Relaxed structures from a DFT study of Mo(CO)6 adsorbed on Si(111), with one H on each top Si atom

They can include metastable forms and reference structures, such as a clean host or a free molecule. Learned potentials proposed many of the starting structures, and made any amorphous part.

A slab (C6H18MoO6Si54), relaxed in r2SCAN+rVV10 with the first 27 atoms held:
85
Lattice="11.531 0 0 -5.7655 9.9862 0 0 0 31" pbc="T T F"
H 1.922 1.11 5
H 5.766 1.11 5
H 9.609 1.11 5
H 0 4.438 5
H 3.844 4.438 5
H 7.687 4.438 5
H -1.922 7.767 5
H 1.922 7.767 5
H 5.766 7.767 5
Si 1.922 1.11 6.496
Si 5.766 1.11 6.496
Si 9.609 1.11 6.496
Si 0 4.438 6.496
Si 3.844 4.438 6.496
Si 7.687 4.438 6.496
Si -1.922 7.767 6.496
Si 1.922 7.767 6.496
Si 5.766 7.767 6.496
Si 0 0 7.28
Si 3.844 0 7.28
Si 7.687 0 7.28
Si -1.922 3.329 7.28
Si 1.922 3.329 7.28
Si 5.766 3.329 7.28
Si -3.844 6.657 7.28
Si 0 6.657 7.28
Si 3.844 6.657 7.28
Si 3.844 -0.001 9.63
Si 7.69 -0.001 9.629
Si -1.922 3.328 9.626
Si 1.924 3.328 9.627
Si 5.767 3.33 9.63
Si -3.844 6.658 9.631
Si 0.002 6.658 9.627
Si 3.846 6.658 9.631
Si -5.764 9.984 9.631
Si 0.002 2.219 10.409
Si 3.846 2.219 10.415
Si 7.688 2.218 10.415
Si -1.92 5.547 10.408
Si 1.923 5.547 10.41
Si 5.768 5.547 10.423
Si -3.841 8.876 10.424
Si 0.002 8.877 10.414
Si 3.846 8.876 10.424
Si 0.002 2.22 12.756
Si 3.847 2.219 12.766
Si 7.689 2.218 12.765
Si -1.918 5.546 12.755
Si 1.924 5.547 12.759
Si 5.769 5.544 12.779
Si -3.837 8.878 12.78
Si 0.003 8.877 12.765
Si 3.844 8.878 12.779
Si 1.922 1.117 13.528
Si 5.768 1.109 13.532
Si 9.614 1.116 13.528
Si 0.003 4.437 13.521
Si 3.841 4.436 13.529
Si 7.698 4.436 13.528
Si -1.912 7.759 13.527
Si 1.921 7.762 13.529
Si 5.769 7.766 13.533
H 1.912 1.143 15.022
H 5.768 1.108 15.027
H 9.623 1.139 15.023
H 0.001 4.437 15.017
H 3.819 4.433 15.024
H 7.724 4.432 15.021
H -1.892 7.735 15.02
H 1.905 7.745 15.024
H 5.77 7.764 15.031
O -3.421 9.087 16.896
O 5.809 5.132 16.968
O 3.548 9.069 16.96
C -4.231 8.615 17.546
C 5.83 6.084 17.596
C 4.379 8.609 17.593
Mo 5.861 7.783 18.752
C 7.337 6.955 19.916
C 5.89 9.476 19.915
C 4.433 6.964 19.983
O 0.144 0.431 20.56
O -3.373 6.496 20.562
O 3.641 6.511 20.668

A slab (C6H18MoO6Si54), relaxed in r2SCAN+rVV10 with the first 27 atoms held:
85
Lattice="11.531 0 0 -5.7655 9.9862 0 0 0 31" pbc="T T F"
H 1.922 1.11 5
H 5.766 1.11 5
H 9.609 1.11 5
H 0 4.438 5
H 3.844 4.438 5
H 7.687 4.438 5
H -1.922 7.767 5
H 1.922 7.767 5
H 5.766 7.767 5
Si 1.922 1.11 6.496
Si 5.766 1.11 6.496
Si 9.609 1.11 6.496
Si 0 4.438 6.496
Si 3.844 4.438 6.496
Si 7.687 4.438 6.496
Si -1.922 7.767 6.496
Si 1.922 7.767 6.496
Si 5.766 7.767 6.496
Si 0 0 7.28
Si 3.844 0 7.28
Si 7.687 0 7.28
Si -1.922 3.329 7.28
Si 1.922 3.329 7.28
Si 5.766 3.329 7.28
Si -3.844 6.657 7.28
Si 0 6.657 7.28
Si 3.844 6.657 7.28
Si 0.001 -0.001 9.63
Si 7.687 -0.001 9.63
Si -1.922 3.329 9.63
Si 1.921 3.328 9.627
Si 5.767 3.328 9.627
Si -3.842 6.658 9.63
Si -0.001 6.658 9.63
Si 3.844 6.659 9.627
Si -1.922 9.984 9.63
Si 0 2.218 10.417
Si 3.844 2.219 10.408
Si 7.689 2.218 10.417
Si -1.921 5.547 10.422
Si 1.923 5.547 10.408
Si 5.766 5.547 10.407
Si -3.843 8.876 10.422
Si 0.001 8.876 10.422
Si 3.844 8.877 10.417
Si 0.003 2.219 12.77
Si 3.844 2.22 12.755
Si 7.686 2.22 12.769
Si -1.921 5.547 12.777
Si 1.925 5.546 12.755
Si 5.765 5.546 12.754
Si -3.843 8.875 12.777
Si 0.001 8.876 12.777
Si 3.845 8.873 12.77
Si 1.928 1.112 13.528
Si 5.761 1.113 13.528
Si 9.61 1.109 13.526
Si 0.008 4.439 13.528
Si 3.845 4.437 13.519
Si 7.682 4.439 13.528
Si -1.92 7.766 13.54
Si 1.925 7.76 13.529
Si 5.766 7.758 13.528
H 1.947 1.132 15.022
H 5.745 1.134 15.022
H 9.61 1.109 15.024
H 0.036 4.445 15.022
H 3.846 4.437 15.015
H 7.655 4.444 15.022
H 1.933 7.735 15.023
H 5.758 7.731 15.022
H -1.92 7.766 15.035
O -1.916 3.748 16.92
O -5.428 9.769 16.926
O 1.549 9.795 16.948
C 8.139 0.282 17.58
C 11.056 0.265 17.567
C 9.613 2.803 17.561
Mo 9.607 1.123 18.743
C -0.462 1.959 19.921
C 8.162 1.978 19.927
C 3.832 9.441 19.942
O 0.349 2.424 20.576
O 7.359 2.453 20.583
O 3.823 8.515 20.608

A slab (C6H18MoO6Si54), relaxed in r2SCAN+rVV10 with the first 27 atoms held:
85
Lattice="11.531 0 0 -5.7655 9.9862 0 0 0 31" pbc="T T F"
H 1.922 1.11 5
H 5.766 1.11 5
H 9.609 1.11 5
H 0 4.438 5
H 3.844 4.438 5
H 7.687 4.438 5
H -1.922 7.767 5
H 1.922 7.767 5
H 5.766 7.767 5
Si 1.922 1.11 6.496
Si 5.766 1.11 6.496
Si 9.609 1.11 6.496
Si 0 4.438 6.496
Si 3.844 4.438 6.496
Si 7.687 4.438 6.496
Si -1.922 7.767 6.496
Si 1.922 7.767 6.496
Si 5.766 7.767 6.496
Si 0 0 7.28
Si 3.844 0 7.28
Si 7.687 0 7.28
Si -1.922 3.329 7.28
Si 1.922 3.329 7.28
Si 5.766 3.329 7.28
Si -3.844 6.657 7.28
Si 0 6.657 7.28
Si 3.844 6.657 7.28
Si 3.844 0 9.63
Si -1.922 3.329 9.626
Si 1.923 3.331 9.629
Si 5.764 3.33 9.629
Si 0.002 6.658 9.629
Si 3.843 6.657 9.633
Si 7.685 6.658 9.629
Si 1.923 9.984 9.629
Si 5.765 9.984 9.628
Si 0.002 2.218 10.406
Si 3.844 2.219 10.417
Si 7.686 2.218 10.407
Si -1.921 5.549 10.407
Si 1.923 5.548 10.425
Si 5.766 5.548 10.422
Si -3.843 8.876 10.418
Si 0.001 8.876 10.417
Si 3.845 8.876 10.422
Si 0.001 2.218 12.752
Si 3.844 2.218 12.77
Si 7.688 2.219 12.753
Si -1.921 5.548 12.753
Si 1.919 5.546 12.781
Si 5.77 5.545 12.778
Si -3.842 8.876 12.77
Si 0 8.877 12.77
Si 3.845 8.88 12.777
Si 1.919 1.111 13.528
Si 5.77 1.111 13.528
Si 9.61 1.119 13.521
Si -0.009 4.431 13.522
Si 3.845 4.436 13.535
Si 7.698 4.432 13.522
Si -1.92 7.762 13.529
Si 1.923 7.769 13.534
Si 5.768 7.766 13.534
H 1.913 1.114 15.024
H 5.777 1.114 15.024
H 9.609 1.155 15.012
H -0.044 4.409 15.013
H 3.848 4.429 15.032
H 7.728 4.414 15.013
H -1.92 7.755 15.025
H 1.92 7.778 15.031
H 5.773 7.768 15.031
O 1.555 5.407 16.931
O 6.124 5.323 17.006
O 3.918 9.316 17.003
C 5.299 5.806 17.63
C 2.378 5.86 17.579
C 3.887 8.361 17.627
Mo 3.832 6.665 18.782
C 2.372 7.521 19.946
C 3.777 4.978 19.954
C 5.276 7.465 20.007
O 3.746 4.041 20.605
O 1.56 7.997 20.592
O 6.077 7.908 20.688

A slab (C6H18MoO6Si54), relaxed in r2SCAN+rVV10 with the first 27 atoms held:
85
Lattice="11.531 0 0 -5.7655 9.9862 0 0 0 31" pbc="T T F"
H 1.922 1.11 5
H 5.766 1.11 5
H 9.609 1.11 5
H 0 4.438 5
H 3.844 4.438 5
H 7.687 4.438 5
H -1.922 7.767 5
H 1.922 7.767 5
H 5.766 7.767 5
Si 1.922 1.11 6.496
Si 5.766 1.11 6.496
Si 9.609 1.11 6.496
Si 0 4.438 6.496
Si 3.844 4.438 6.496
Si 7.687 4.438 6.496
Si -1.922 7.767 6.496
Si 1.922 7.767 6.496
Si 5.766 7.767 6.496
Si 0 0 7.28
Si 3.844 0 7.28
Si 7.687 0 7.28
Si -1.922 3.329 7.28
Si 1.922 3.329 7.28
Si 5.766 3.329 7.28
Si -3.844 6.657 7.28
Si 0 6.657 7.28
Si 3.844 6.657 7.28
Si 3.847 0.002 9.627
Si 7.688 0 9.63
Si 11.528 0.002 9.627
Si -1.921 3.329 9.63
Si 1.922 3.329 9.631
Si 5.766 3.329 9.63
Si 0.001 6.657 9.631
Si 3.844 6.657 9.631
Si 7.688 6.654 9.627
Si 0.001 2.22 10.419
Si 3.845 2.22 10.42
Si 7.688 2.219 10.417
Si -1.92 5.547 10.418
Si 1.923 5.548 10.42
Si 5.766 5.547 10.418
Si -3.843 8.876 10.396
Si 0.002 8.876 10.418
Si 3.844 8.876 10.419
Si -3.842 8.876 12.736
Si 0.003 2.217 12.772
Si 3.843 2.218 12.773
Si 7.689 2.219 12.77
Si -1.921 5.549 12.771
Si 1.923 5.548 12.774
Si 5.768 5.549 12.77
Si -0.001 8.876 12.771
Si 3.847 8.875 12.772
Si 1.923 1.097 13.523
Si 5.767 1.109 13.533
Si 9.611 1.109 13.533
Si 0.001 4.437 13.534
Si 3.847 4.439 13.533
Si 7.689 4.437 13.532
Si -1.93 7.772 13.521
Si 1.923 7.768 13.533
Si 5.778 7.771 13.521
H 1.922 1.056 15.014
H 5.769 1.108 15.029
H 9.61 1.109 15.029
H -0.002 4.438 15.03
H 3.853 4.442 15.03
H 7.689 4.438 15.028
H -1.963 7.79 15.012
H 1.921 7.77 15.03
H 5.813 7.788 15.012
O 1.967 2.961 16.98
O -0.379 6.884 17.044
O 4.181 6.961 17.033
C 1.953 3.902 17.625
C 0.451 6.411 17.667
C 3.37 6.459 17.66
Mo 1.928 5.571 18.821
C 0.494 4.693 20.002
C 3.396 4.741 19.994
C 1.905 7.226 20.039
O 4.21 4.281 20.649
O -0.301 4.206 20.66
O 1.892 8.142 20.719
